Relaxed structures from a DFT study of Ru on Zr's site in ZrO2 (P21/c)

They can include metastable forms and reference structures, such as a clean host or a free molecule. Learned potentials proposed many of the starting structures, and made any amorphous part.

A periodic cell (O96RuZr47, charge +1, net moment 3 μB), relaxed in HSE06:
144
Lattice="-4.2653 -10.3944 -5.2491 4.2653 -10.3944 5.2491 -11.1837 5.1972 5.2491" pbc="T T T"
Zr -3.366 -10.241 -3.734
O -4.927 -9.056 -2.785
O -4.477 -6.516 -2.5
O -4.494 -11.713 -2.441
O -7.747 -9.48 -1.854
O -2.574 -4.246 -1.866
O -2.598 -14.708 -1.83
O -2.607 -9.512 -1.835
Zr -6.058 -10.61 -1.513
Zr -6.043 -5.414 -1.517
Zr -3.803 -13.22 -1.086
Zr -8.951 -8.012 -1.099
Zr -3.8 -8.024 -1.119
O -2.109 -17.314 -0.794
O -7.264 -12.079 -0.771
O -2.092 -12.114 -0.788
O -12.4 -6.897 -0.78
O -7.249 -6.888 -0.782
O -2.109 -6.881 -0.794
O -0.264 -19.751 -0.243
O -0.212 -14.354 -0.119
O -5.376 -14.337 -0.113
O -10.51 -9.129 -0.126
O -5.367 -9.123 -0.132
O -0.251 -9.129 -0.129
O -0.231 -3.961 -0.117
O -10.541 -3.937 -0.123
O -5.344 -3.905 -0.147
O -4.925 -11.664 0.147
O -10.065 -6.464 0.116
O -4.921 -6.441 0.125
O -3.004 -3.444 0.71
O -3.042 -13.898 0.797
O -8.182 -8.706 0.783
O -3.045 -8.685 0.784
O -13.408 -3.504 0.777
O -8.19 -3.505 0.777
Zr -1.37 -17.979 1.107
Zr -6.492 -12.775 1.106
Zr -1.345 -12.78 1.096
Zr -11.626 -7.596 1.094
Zr -6.482 -7.568 1.102
Zr -1.357 -7.554 1.092
Zr -11.669 -2.389 1.087
Zr -6.49 -2.373 1.091
Zr -1.278 -2.351 1.127
Zr -4.255 -15.373 1.536
Zr 0.894 -15.384 1.522
Zr -9.39 -10.183 1.519
Zr -4.248 -10.171 1.524
Zr 0.827 -10.152 1.468
Zr -9.401 -4.981 1.522
Zr 0.906 -4.981 1.524
Zr -4.231 -4.937 1.498
Zr -4.243 0.212 1.525
O -2.545 -16.507 1.842
O -7.698 -11.307 1.849
O -2.523 -11.282 1.832
O -12.811 -6.102 1.844
O -7.697 -6.104 1.846
O -2.542 -6.064 1.82
O -7.697 -0.903 1.832
O -2.536 -0.9 1.835
O -5.823 -14.262 2.506
O -0.656 -14.24 2.509
O -10.962 -9.087 2.503
O -5.815 -9.06 2.505
O -0.631 -9.042 2.51
O -10.977 -3.866 2.497
O -5.814 -3.858 2.485
O -0.652 -3.842 2.509
O -5.819 1.334 2.499
O -5.375 -16.922 2.739
O -10.519 -11.779 2.731
O -0.182 -11.702 2.738
O -10.496 -6.547 2.746
O -10.528 -1.33 2.741
O -5.364 -1.328 2.735
O -5.362 -11.729 2.756
O -5.357 -6.517 2.754
O -0.233 -6.515 2.75
O -8.655 -14.689 3.381
O -3.485 -14.691 3.406
O -8.635 -9.501 3.415
O -3.476 -9.484 3.403
O 1.709 -9.492 3.395
O -8.639 -4.294 3.402
O -3.47 -4.254 3.371
O -8.637 0.903 3.404
Zr -6.94 -15.82 3.725
Zr -12.078 -10.634 3.713
Zr -6.941 -10.632 3.731
Zr -1.787 -10.613 3.727
Zr -12.087 -5.427 3.708
Zr -6.938 -5.417 3.72
Zr -1.797 -5.399 3.719
Zr -12.079 -0.217 3.723
Zr -6.941 -0.204 3.716
Zr -9.871 -13.26 4.147
Zr 0.478 -13.189 4.122
Zr -9.834 -8.025 4.144
Zr -4.692 -8.014 4.144
Zr -9.852 -2.815 4.134
Zr -4.698 -2.806 4.143
Zr -4.697 -13.216 4.153
Zr 0.425 -7.968 4.174
Zr -9.862 2.397 4.194
O 2.321 -11.91 4.389
O -8.162 -12.118 4.457
O -2.986 -12.088 4.458
O -8.141 -6.885 4.488
O -2.993 -6.877 4.461
O -8.15 -1.697 4.456
O -6.274 -9.126 5.136
O -1.123 -9.125 5.122
O -6.26 -3.936 5.121
O -10.977 -11.718 5.369
O -5.826 -11.666 5.374
O -0.638 -11.653 5.353
O -10.953 -6.46 5.366
O -5.808 -6.479 5.407
O -0.647 -6.475 5.367
O -10.956 -1.278 5.37
O -5.816 -1.264 5.361
O -10.795 3.744 5.569
O -9.082 -8.678 6.045
O -3.93 -8.704 6.021
O 1.206 -8.698 6.014
O -9.1 -3.512 6.02
O -3.931 -3.516 6.021
O -9.029 1.635 6.024
Zr -7.364 -7.612 6.348
Zr -2.236 -7.587 6.349
Zr -7.399 -2.373 6.319
Zr -5.131 -10.177 6.783
Zr -5.131 -4.981 6.766
O -8.589 -11.29 7.078
O -3.46 -6.122 7.097
O -8.58 -6.047 7.093
O -8.592 -0.926 7.095
O -6.808 -3.915 7.738
O -6.689 -9.035 7.758
O -6.352 -6.457 8.091
Ru -7.919 -5.32 8.749

A periodic cell (O96RuZr47, net moment 2 μB), relaxed in HSE06:
144
Lattice="-4.2653 -10.3944 -5.2491 4.2653 -10.3944 5.2491 -11.1837 5.1972 5.2491" pbc="T T T"
Zr -3.377 -10.216 -3.739
O -4.935 -9.056 -2.749
O -4.495 -11.707 -2.455
O -4.471 -6.525 -2.502
O -2.585 -4.282 -1.856
O -2.6 -14.696 -1.835
O -7.754 -9.484 -1.841
O -2.605 -9.502 -1.835
Zr -6.057 -10.609 -1.512
Zr -6.032 -5.406 -1.523
Zr -3.81 -13.214 -1.098
Zr -8.95 -8.008 -1.098
Zr -3.801 -8.022 -1.109
O -2.106 -17.298 -0.789
O -7.263 -12.085 -0.774
O -2.099 -12.104 -0.789
O -12.394 -6.899 -0.788
O -7.246 -6.884 -0.783
O -2.102 -6.891 -0.79
O -0.254 -19.638 -0.156
O -5.378 -14.331 -0.119
O -0.222 -14.342 -0.125
O -10.511 -9.128 -0.126
O -5.372 -9.123 -0.119
O -0.242 -9.131 -0.126
O -0.225 -3.958 -0.121
O -10.532 -3.936 -0.124
O -5.348 -3.907 -0.139
O -4.928 -11.661 0.142
O -10.064 -6.46 0.118
O -4.917 -6.446 0.124
O -3.014 -3.458 0.738
O -3.045 -13.892 0.791
O -8.186 -8.697 0.787
O -3.044 -8.688 0.79
O -13.372 -3.508 0.782
O -8.188 -3.502 0.78
Zr -1.345 -17.997 1.097
Zr -6.495 -12.777 1.105
Zr -1.345 -12.777 1.098
Zr -11.634 -7.585 1.094
Zr -6.483 -7.567 1.101
Zr -1.349 -7.562 1.096
Zr -11.66 -2.384 1.088
Zr -6.482 -2.376 1.088
Zr -1.299 -2.327 1.089
Zr -4.241 -15.375 1.531
Zr 0.895 -15.382 1.521
Zr -9.394 -10.18 1.52
Zr -4.252 -10.171 1.529
Zr 0.853 -10.166 1.491
Zr -9.399 -4.978 1.524
Zr 0.9 -4.97 1.522
Zr -4.234 -4.94 1.499
Zr -4.247 0.22 1.525
O -2.534 -16.496 1.837
O -7.696 -11.3 1.844
O -2.537 -11.286 1.835
O -12.815 -6.095 1.841
O -7.696 -6.099 1.845
O -2.541 -6.071 1.822
O -7.694 -0.898 1.83
O -2.544 -0.887 1.842
O -5.818 -14.26 2.504
O -0.651 -14.241 2.499
O -10.964 -9.076 2.5
O -5.818 -9.056 2.508
O -0.639 -9.046 2.51
O -10.969 -3.863 2.499
O -5.816 -3.858 2.491
O -0.656 -3.842 2.501
O -5.821 1.34 2.499
O -5.371 -16.92 2.74
O -10.518 -11.758 2.738
O -0.205 -11.703 2.74
O -10.498 -6.54 2.747
O -0.226 -6.518 2.749
O -10.518 -1.329 2.744
O -5.364 -1.328 2.739
O -5.365 -11.728 2.755
O -5.36 -6.519 2.753
O -8.649 -14.688 3.392
O -3.48 -14.688 3.407
O -8.636 -9.497 3.41
O -3.482 -9.485 3.408
O 1.704 -9.479 3.408
O -8.636 -4.294 3.406
O -3.478 -4.267 3.384
O -8.639 0.907 3.406
Zr -6.94 -15.815 3.722
Zr -12.081 -10.626 3.716
Zr -6.944 -10.63 3.734
Zr -1.786 -10.612 3.727
Zr -12.089 -5.423 3.71
Zr -6.936 -5.419 3.724
Zr -1.79 -5.399 3.715
Zr -12.077 -0.22 3.724
Zr -6.944 -0.204 3.716
Zr 0.526 -13.167 4.126
Zr -9.838 -8.023 4.145
Zr -4.696 -8.013 4.149
Zr -9.848 -2.817 4.141
Zr -4.698 -2.81 4.147
Zr -9.884 -13.262 4.16
Zr -4.694 -13.215 4.152
Zr 0.444 -7.983 4.167
Zr -9.871 2.41 4.183
O 2.276 -12.007 4.405
O -8.156 -12.108 4.461
O -2.987 -12.087 4.459
O -8.141 -6.89 4.479
O -2.991 -6.879 4.459
O -8.147 -1.696 4.457
O -6.269 -9.13 5.134
O -1.121 -9.121 5.122
O -6.262 -3.936 5.124
O -10.966 -11.692 5.369
O -5.815 -11.664 5.374
O -0.643 -11.646 5.359
O -10.956 -6.462 5.367
O -5.811 -6.474 5.4
O -0.649 -6.466 5.366
O -10.953 -1.277 5.373
O -5.814 -1.263 5.365
O -10.804 3.784 5.535
O -9.08 -8.699 6.032
O -3.928 -8.697 6.026
O 1.2 -8.681 6.032
O -9.091 -3.511 6.026
O -3.936 -3.509 6.03
O -9.037 1.652 6.025
Zr -2.232 -7.577 6.346
Zr -7.393 -2.371 6.333
Zr -7.38 -7.594 6.36
Zr -5.131 -10.171 6.782
Zr -5.145 -4.979 6.78
O -8.582 -11.294 7.082
O -8.624 -6.112 7.091
O -3.454 -6.111 7.092
O -8.591 -0.916 7.093
O -6.779 -3.881 7.747
O -6.695 -9.038 7.757
O -6.332 -6.466 8.061
Ru -7.905 -5.321 8.749

A periodic cell (O96RuZr47, charge -1, net moment 1 μB), relaxed in HSE06:
144
Lattice="-4.2653 -10.3944 -5.2491 4.2653 -10.3944 5.2491 -11.1837 5.1972 5.2491" pbc="T T T"
Zr -3.38 -10.206 -3.741
O -4.94 -9.061 -2.735
O -4.494 -11.708 -2.466
O -4.471 -6.534 -2.503
O -2.602 -14.691 -1.836
O -7.761 -9.49 -1.83
O -2.605 -9.502 -1.834
O -2.6 -4.307 -1.842
Zr -6.057 -10.611 -1.513
Zr -6.029 -5.403 -1.527
Zr -3.814 -13.211 -1.103
Zr -8.952 -8.008 -1.096
Zr -3.804 -8.024 -1.105
O -2.102 -17.292 -0.785
O -7.263 -12.09 -0.775
O -2.103 -12.099 -0.788
O -12.385 -6.906 -0.793
O -7.244 -6.888 -0.785
O -2.1 -6.903 -0.792
O -0.235 -19.581 -0.11
O -5.381 -14.323 -0.124
O -0.226 -14.334 -0.124
O -10.514 -9.131 -0.123
O -5.379 -9.125 -0.114
O -0.236 -9.13 -0.121
O -0.227 -3.953 -0.124
O -10.526 -3.937 -0.123
O -5.362 -3.916 -0.126
O -4.931 -11.659 0.139
O -10.063 -6.461 0.124
O -4.915 -6.451 0.121
O -3.049 -13.89 0.788
O -8.191 -8.691 0.793
O -3.054 -8.69 0.793
O -13.347 -3.517 0.785
O -8.193 -3.499 0.787
O -3.027 -3.475 0.769
Zr -1.335 -18 1.093
Zr -6.5 -12.78 1.105
Zr -1.343 -12.776 1.102
Zr -11.641 -7.582 1.095
Zr -6.485 -7.569 1.099
Zr -1.347 -7.568 1.098
Zr -11.656 -2.384 1.09
Zr -6.482 -2.379 1.092
Zr -1.318 -2.321 1.065
Zr -4.238 -15.377 1.528
Zr 0.897 -15.377 1.524
Zr -9.4 -10.177 1.528
Zr -4.257 -10.174 1.533
Zr 0.875 -10.165 1.53
Zr -9.401 -4.978 1.527
Zr -4.241 -4.951 1.507
Zr 0.898 -4.964 1.52
Zr -4.249 0.224 1.525
O -2.532 -16.488 1.836
O -7.695 -11.292 1.842
O -2.551 -11.294 1.838
O -12.817 -6.094 1.842
O -7.695 -6.096 1.842
O -2.542 -6.078 1.824
O -7.694 -0.894 1.83
O -2.552 -0.886 1.854
O -5.813 -14.259 2.503
O -0.659 -14.251 2.495
O -10.965 -9.065 2.503
O -5.823 -9.056 2.509
O -0.688 -9.054 2.498
O -10.967 -3.863 2.503
O -5.819 -3.86 2.499
O -0.66 -3.846 2.499
O -5.823 1.34 2.501
O -5.361 -16.923 2.746
O -10.515 -11.736 2.747
O -0.223 -11.715 2.741
O -5.361 -6.526 2.744
O -0.221 -6.527 2.746
O -10.514 -1.333 2.746
O -5.369 -1.331 2.746
O -5.37 -11.73 2.756
O -10.499 -6.534 2.753
O -8.637 -14.691 3.402
O -3.481 -14.69 3.414
O -8.639 -9.496 3.416
O -3.495 -9.498 3.416
O 1.625 -9.482 3.412
O -8.636 -4.297 3.41
O -3.486 -4.285 3.4
O -8.644 0.907 3.407
Zr -6.938 -15.815 3.72
Zr -12.083 -10.623 3.723
Zr -6.947 -10.629 3.738
Zr -1.785 -10.612 3.727
Zr -12.086 -5.421 3.719
Zr -6.933 -5.42 3.725
Zr -1.783 -5.406 3.716
Zr -12.079 -0.221 3.725
Zr -6.947 -0.206 3.719
Zr 0.537 -13.16 4.145
Zr -9.845 -2.82 4.149
Zr -9.887 -13.267 4.162
Zr -4.692 -13.215 4.153
Zr -9.838 -8.016 4.155
Zr -4.698 -8.014 4.151
Zr 0.459 -8.015 4.151
Zr -4.698 -2.816 4.155
Zr -9.879 2.423 4.163
O 2.212 -12.048 4.443
O -8.153 -12.106 4.462
O -2.99 -12.092 4.462
O -8.137 -6.893 4.476
O -2.987 -6.893 4.45
O -8.144 -1.696 4.457
O -6.266 -9.134 5.135
O -1.124 -9.124 5.125
O -6.265 -3.937 5.125
O -10.957 -11.676 5.372
O -5.811 -11.664 5.375
O -0.657 -11.647 5.37
O -10.958 -6.464 5.374
O -5.805 -6.469 5.372
O -0.66 -6.453 5.371
O -10.954 -1.273 5.373
O -5.813 -1.263 5.372
O -10.818 3.809 5.503
O -9.081 -8.697 6.04
O -3.933 -8.688 6.033
O 1.196 -8.673 6.05
O -9.084 -3.506 6.028
O -3.939 -3.499 6.038
O -9.045 1.663 6.028
Zr -2.226 -7.572 6.344
Zr -7.386 -2.372 6.347
Zr -7.372 -7.576 6.372
Zr -5.134 -10.169 6.784
Zr -5.157 -4.99 6.791
O -8.579 -11.296 7.083
O -8.605 -6.114 7.088
O -3.427 -6.091 7.079
O -8.588 -0.908 7.094
O -6.738 -3.848 7.743
O -6.711 -9.054 7.758
O -6.232 -6.505 7.994
Ru -7.867 -5.323 8.765

A periodic cell (O96RuZr47, charge +1, net moment 3 μB), relaxed in DD-r2SCAN (20.6% exact exchange):
144
Lattice="-4.2734 -10.3983 -5.2344 4.2734 -10.3983 5.2344 -11.1317 5.1992 5.2344" pbc="T T T"
Zr -3.376 -10.248 -3.722
O -4.934 -9.06 -2.766
O -4.466 -6.522 -2.497
O -4.485 -11.721 -2.441
O -2.618 -14.738 -1.802
O -7.751 -9.508 -1.826
O -2.626 -9.538 -1.808
O -2.591 -4.27 -1.84
Zr -6.046 -10.611 -1.506
Zr -6.031 -5.412 -1.512
Zr -3.8 -13.22 -1.081
Zr -8.933 -8.011 -1.094
Zr -3.798 -8.021 -1.111
O -2.089 -17.348 -0.811
O -7.232 -12.107 -0.784
O -2.074 -12.143 -0.804
O -12.353 -6.924 -0.796
O -7.216 -6.914 -0.797
O -2.091 -6.907 -0.808
O -0.279 -19.751 -0.226
O -0.222 -14.359 -0.111
O -5.371 -14.345 -0.105
O -10.49 -9.135 -0.117
O -5.361 -9.13 -0.121
O -0.26 -9.134 -0.12
O -0.24 -3.961 -0.109
O -10.52 -3.941 -0.113
O -5.338 -3.91 -0.137
O -4.905 -11.668 0.141
O -10.031 -6.465 0.112
O -4.9 -6.444 0.12
O -3.008 -3.431 0.728
O -3.049 -13.88 0.817
O -8.175 -8.688 0.803
O -3.052 -8.666 0.805
O -13.386 -3.482 0.797
O -8.182 -3.486 0.796
Zr -1.358 -17.995 1.103
Zr -6.47 -12.786 1.106
Zr -1.337 -12.791 1.096
Zr -11.591 -7.603 1.094
Zr -6.46 -7.578 1.101
Zr -1.349 -7.564 1.092
Zr -11.633 -2.396 1.087
Zr -6.468 -2.381 1.09
Zr -1.273 -2.356 1.123
Zr -4.238 -15.385 1.534
Zr 0.894 -15.394 1.519
Zr -9.362 -10.193 1.518
Zr -4.233 -10.182 1.523
Zr 0.827 -10.163 1.467
Zr -9.372 -4.989 1.52
Zr 0.904 -4.988 1.522
Zr -4.217 -4.947 1.497
Zr -4.229 0.206 1.524
O -2.514 -16.493 1.817
O -7.654 -11.289 1.828
O -2.493 -11.263 1.809
O -12.756 -6.082 1.82
O -7.654 -6.086 1.825
O -2.512 -6.046 1.799
O -7.653 -0.882 1.809
O -2.511 -0.883 1.819
O -5.806 -14.267 2.508
O -0.654 -14.245 2.51
O -10.931 -9.089 2.504
O -5.799 -9.063 2.508
O -0.627 -9.047 2.512
O -10.946 -3.866 2.498
O -5.798 -3.859 2.488
O -0.649 -3.843 2.51
O -5.802 1.335 2.5
O -5.343 -16.932 2.728
O -10.472 -11.785 2.72
O -5.33 -11.736 2.744
O -0.167 -11.711 2.727
O -10.453 -6.552 2.734
O -5.325 -6.522 2.742
O -0.215 -6.522 2.739
O -10.482 -1.334 2.729
O -5.333 -1.333 2.725
O -8.635 -14.717 3.395
O -3.479 -14.722 3.419
O -8.616 -9.527 3.429
O -3.472 -9.511 3.417
O 1.704 -9.518 3.406
O -8.62 -4.318 3.414
O -3.465 -4.279 3.384
O -8.618 0.878 3.416
Zr -6.906 -15.822 3.718
Zr -12.031 -10.632 3.706
Zr -6.907 -10.631 3.722
Zr -1.769 -10.613 3.719
Zr -12.041 -5.424 3.7
Zr -6.904 -5.414 3.712
Zr -1.776 -5.397 3.711
Zr -12.03 -0.212 3.715
Zr -6.907 -0.201 3.709
Zr -9.829 -13.258 4.139
Zr -4.671 -13.218 4.143
Zr 0.491 -13.19 4.115
Zr -9.795 -8.022 4.135
Zr -4.666 -8.013 4.135
Zr -9.811 -2.812 4.124
Zr -4.671 -2.803 4.135
Zr 0.439 -7.968 4.163
Zr -9.819 2.402 4.181
O -8.107 -12.144 4.428
O -2.946 -12.118 4.427
O 2.331 -11.935 4.367
O -2.952 -6.903 4.432
O -8.095 -1.721 4.427
O -8.089 -6.906 4.463
O -6.246 -9.133 5.129
O -1.108 -9.132 5.116
O -6.232 -3.941 5.118
O -10.919 -11.716 5.349
O -0.612 -11.657 5.336
O -10.896 -6.46 5.347
O -0.619 -6.476 5.348
O -5.774 -1.263 5.343
O -5.784 -11.67 5.355
O -5.767 -6.48 5.388
O -10.899 -1.276 5.352
O -10.748 3.758 5.536
O -3.914 -8.685 6.027
O 1.209 -8.681 6.02
O -9.067 -3.495 6.025
O -3.917 -3.495 6.029
O -8.999 1.659 6.029
O -9.053 -8.657 6.051
Zr -7.321 -7.619 6.334
Zr -2.205 -7.595 6.334
Zr -7.354 -2.38 6.305
Zr -5.093 -10.188 6.765
Zr -5.095 -4.989 6.753
O -8.521 -11.271 7.04
O -3.408 -6.102 7.06
O -8.517 -6.033 7.067
O -8.526 -0.904 7.058
O -6.649 -9.037 7.744
O -6.769 -3.914 7.73
O -6.297 -6.461 8.063
Ru -7.865 -5.324 8.734

A periodic cell (O96RuZr47, net moment 2 μB), relaxed in DD-r2SCAN (20.6% exact exchange):
144
Lattice="-4.2734 -10.3983 -5.2344 4.2734 -10.3983 5.2344 -11.1317 5.1992 5.2344" pbc="T T T"
Zr -3.387 -10.224 -3.727
O -4.943 -9.062 -2.731
O -4.487 -11.718 -2.455
O -4.462 -6.534 -2.499
O -2.62 -14.728 -1.807
O -7.759 -9.514 -1.813
O -2.624 -9.531 -1.808
O -2.604 -4.308 -1.829
Zr -6.046 -10.612 -1.505
Zr -6.022 -5.407 -1.518
Zr -3.807 -13.216 -1.092
Zr -8.933 -8.009 -1.093
Zr -3.8 -8.022 -1.102
O -2.089 -17.33 -0.804
O -7.231 -12.116 -0.788
O -2.081 -12.134 -0.805
O -12.348 -6.928 -0.804
O -7.214 -6.914 -0.799
O -2.084 -6.919 -0.805
O -0.267 -19.643 -0.144
O -5.373 -14.34 -0.111
O -0.232 -14.349 -0.116
O -10.492 -9.137 -0.118
O -5.367 -9.132 -0.11
O -0.252 -9.138 -0.117
O -0.234 -3.961 -0.113
O -10.512 -3.942 -0.115
O -5.344 -3.915 -0.13
O -4.908 -11.666 0.137
O -10.031 -6.463 0.114
O -4.897 -6.45 0.119
O -3.053 -13.876 0.812
O -8.179 -8.68 0.807
O -3.052 -8.671 0.81
O -13.351 -3.487 0.803
O -8.181 -3.484 0.8
O -3.02 -3.444 0.756
Zr -1.336 -18.013 1.095
Zr -6.473 -12.79 1.105
Zr -1.338 -12.789 1.097
Zr -11.599 -7.595 1.093
Zr -6.462 -7.578 1.1
Zr -1.341 -7.573 1.096
Zr -11.624 -2.392 1.087
Zr -6.461 -2.385 1.087
Zr -1.293 -2.336 1.087
Zr -4.226 -15.39 1.529
Zr 0.895 -15.395 1.518
Zr -9.366 -10.191 1.519
Zr -4.238 -10.183 1.527
Zr 0.853 -10.176 1.491
Zr -9.371 -4.988 1.522
Zr -4.221 -4.952 1.499
Zr 0.899 -4.98 1.52
Zr -4.233 0.212 1.524
O -2.506 -16.483 1.814
O -7.652 -11.283 1.821
O -2.507 -11.269 1.811
O -12.761 -6.077 1.817
O -7.653 -6.083 1.823
O -2.511 -6.054 1.8
O -7.65 -0.879 1.807
O -2.518 -0.872 1.823
O -5.801 -14.267 2.505
O -0.65 -14.248 2.501
O -10.933 -9.079 2.502
O -5.802 -9.061 2.51
O -0.637 -9.053 2.511
O -10.939 -3.865 2.501
O -5.8 -3.861 2.493
O -0.654 -3.844 2.502
O -5.804 1.339 2.5
O -5.339 -16.932 2.729
O -10.472 -11.766 2.726
O -5.334 -11.738 2.743
O -0.19 -11.713 2.729
O -10.455 -6.546 2.735
O -5.328 -6.526 2.741
O -0.209 -6.527 2.738
O -10.473 -1.335 2.732
O -5.334 -1.335 2.728
O -8.629 -14.719 3.406
O -3.476 -14.721 3.42
O -8.618 -9.525 3.423
O -3.479 -9.515 3.421
O 1.699 -9.502 3.416
O -8.617 -4.321 3.417
O -3.474 -4.295 3.396
O -8.62 0.881 3.417
Zr -6.906 -15.818 3.714
Zr -12.033 -10.626 3.709
Zr -6.911 -10.631 3.726
Zr -1.768 -10.614 3.719
Zr -12.043 -5.422 3.702
Zr -6.902 -5.417 3.716
Zr -1.771 -5.4 3.708
Zr -12.029 -0.217 3.716
Zr -6.91 -0.203 3.709
Zr -4.668 -13.218 4.142
Zr 0.533 -13.172 4.118
Zr -9.798 -8.022 4.136
Zr -4.67 -8.014 4.14
Zr -9.808 -2.816 4.131
Zr -4.672 -2.809 4.139
Zr -9.843 -13.263 4.15
Zr 0.458 -7.985 4.156
Zr -9.828 2.412 4.17
O -8.102 -12.137 4.432
O -2.947 -12.118 4.428
O 2.292 -12.033 4.38
O -2.951 -6.908 4.429
O -8.092 -1.722 4.427
O -8.088 -6.914 4.452
O -6.241 -9.139 5.128
O -1.106 -9.131 5.115
O -6.234 -3.942 5.119
O -10.909 -11.694 5.35
O -0.616 -11.653 5.341
O -10.899 -6.464 5.349
O -0.623 -6.468 5.348
O -5.772 -1.265 5.347
O -5.773 -11.67 5.354
O -5.769 -6.477 5.38
O -10.897 -1.277 5.354
O -10.757 3.795 5.504
O -9.051 -8.681 6.037
O -3.913 -8.68 6.031
O 1.203 -8.667 6.037
O -9.059 -3.495 6.028
O -3.922 -3.49 6.037
O -9.008 1.673 6.03
Zr -7.335 -7.605 6.345
Zr -2.202 -7.587 6.331
Zr -7.348 -2.38 6.318
Zr -5.094 -10.185 6.764
Zr -5.109 -4.989 6.765
O -8.515 -11.276 7.045
O -8.558 -6.096 7.062
O -3.402 -6.093 7.055
O -8.526 -0.897 7.057
O -6.655 -9.044 7.743
O -6.739 -3.883 7.735
O -6.276 -6.476 8.031
Ru -7.85 -5.329 8.731

A periodic cell (O96RuZr47, charge -1, net moment 1 μB), relaxed in DD-r2SCAN (20.6% exact exchange):
144
Lattice="-4.2734 -10.3983 -5.2344 4.2734 -10.3983 5.2344 -11.1317 5.1992 5.2344" pbc="T T T"
Zr -3.388 -10.214 -3.732
O -4.946 -9.065 -2.72
O -4.485 -11.718 -2.467
O -4.462 -6.542 -2.503
O -2.621 -14.722 -1.81
O -7.764 -9.519 -1.805
O -2.623 -9.53 -1.808
O -2.618 -4.332 -1.816
Zr -6.045 -10.613 -1.508
Zr -6.018 -5.403 -1.523
Zr -3.81 -13.213 -1.099
Zr -8.933 -8.009 -1.093
Zr -3.801 -8.023 -1.101
O -2.083 -17.324 -0.802
O -7.229 -12.12 -0.791
O -2.084 -12.129 -0.805
O -12.337 -6.933 -0.811
O -7.211 -6.916 -0.803
O -2.081 -6.93 -0.809
O -0.242 -19.588 -0.104
O -5.374 -14.332 -0.117
O -0.234 -14.342 -0.117
O -10.493 -9.138 -0.116
O -5.372 -9.133 -0.107
O -0.243 -9.137 -0.114
O -0.234 -3.956 -0.118
O -10.505 -3.942 -0.116
O -5.356 -3.923 -0.119
O -4.909 -11.663 0.131
O -10.027 -6.463 0.118
O -4.894 -6.454 0.114
O -3.055 -13.874 0.807
O -8.183 -8.673 0.811
O -3.06 -8.671 0.812
O -13.324 -3.495 0.804
O -8.185 -3.479 0.805
O -3.033 -3.458 0.786
Zr -1.326 -18.015 1.089
Zr -6.477 -12.792 1.103
Zr -1.335 -12.787 1.099
Zr -11.604 -7.591 1.093
Zr -6.462 -7.579 1.097
Zr -1.338 -7.579 1.096
Zr -11.618 -2.391 1.088
Zr -6.46 -2.387 1.09
Zr -1.311 -2.329 1.063
Zr -4.222 -15.39 1.523
Zr 0.898 -15.39 1.52
Zr -9.37 -10.187 1.524
Zr -4.241 -10.185 1.528
Zr 0.877 -10.175 1.527
Zr -9.371 -4.987 1.523
Zr -4.225 -4.961 1.504
Zr 0.898 -4.974 1.517
Zr -4.233 0.216 1.521
O -2.502 -16.473 1.811
O -7.65 -11.274 1.817
O -2.521 -11.276 1.812
O -12.761 -6.075 1.816
O -7.65 -6.078 1.817
O -2.511 -6.06 1.8
O -7.649 -0.874 1.805
O -2.524 -0.869 1.833
O -5.795 -14.265 2.503
O -0.656 -14.257 2.495
O -10.933 -9.067 2.503
O -5.806 -9.06 2.508
O -0.685 -9.058 2.498
O -10.935 -3.864 2.503
O -5.801 -3.862 2.498
O -0.658 -3.848 2.498
O -5.804 1.341 2.5
O -5.328 -16.934 2.733
O -10.467 -11.742 2.734
O -5.338 -11.738 2.742
O -0.206 -11.724 2.728
O -10.453 -6.54 2.739
O -5.328 -6.532 2.731
O -0.203 -6.534 2.732
O -10.467 -1.338 2.733
O -5.336 -1.336 2.733
O -8.615 -14.72 3.413
O -3.476 -14.722 3.424
O -8.618 -9.522 3.426
O -3.49 -9.527 3.427
O 1.62 -9.507 3.418
O -8.615 -4.322 3.419
O -3.481 -4.312 3.411
O -8.623 0.882 3.417
Zr -6.902 -15.817 3.71
Zr -12.034 -10.623 3.714
Zr -6.911 -10.628 3.727
Zr -1.766 -10.613 3.717
Zr -12.038 -5.419 3.709
Zr -6.898 -5.418 3.715
Zr -1.763 -5.405 3.706
Zr -12.03 -0.217 3.716
Zr -6.912 -0.204 3.709
Zr -9.843 -13.265 4.149
Zr -4.666 -13.217 4.141
Zr 0.545 -13.164 4.134
Zr -9.797 -8.015 4.144
Zr -4.67 -8.013 4.139
Zr 0.473 -8.016 4.14
Zr -9.803 -2.818 4.138
Zr -4.67 -2.815 4.144
Zr -9.833 2.425 4.15
O -8.096 -12.133 4.431
O -2.949 -12.122 4.429
O 2.229 -12.072 4.416
O -8.083 -6.917 4.446
O -2.945 -6.92 4.419
O -8.087 -1.721 4.425
O -6.236 -9.14 5.127
O -1.109 -9.132 5.118
O -6.235 -3.942 5.117
O -0.63 -11.653 5.35
O -10.899 -11.678 5.351
O -5.767 -11.668 5.354
O -10.9 -6.465 5.354
O -5.762 -6.47 5.35
O -0.631 -6.455 5.351
O -10.895 -1.272 5.352
O -5.769 -1.264 5.351
O -10.768 3.819 5.472
O -9.049 -8.68 6.043
O -3.916 -8.67 6.037
O -9.049 -3.489 6.029
O -3.922 -3.479 6.042
O -9.013 1.684 6.031
O 1.2 -8.658 6.052
Zr -2.195 -7.581 6.327
Zr -7.338 -2.38 6.33
Zr -7.325 -7.587 6.355
Zr -5.095 -10.181 6.764
Zr -5.118 -4.997 6.773
O -8.511 -11.278 7.044
O -3.374 -6.072 7.04
O -8.539 -6.1 7.054
O -8.521 -0.889 7.056
O -6.669 -9.059 7.742
O -6.693 -3.847 7.728
O -6.175 -6.515 7.965
Ru -7.809 -5.331 8.745
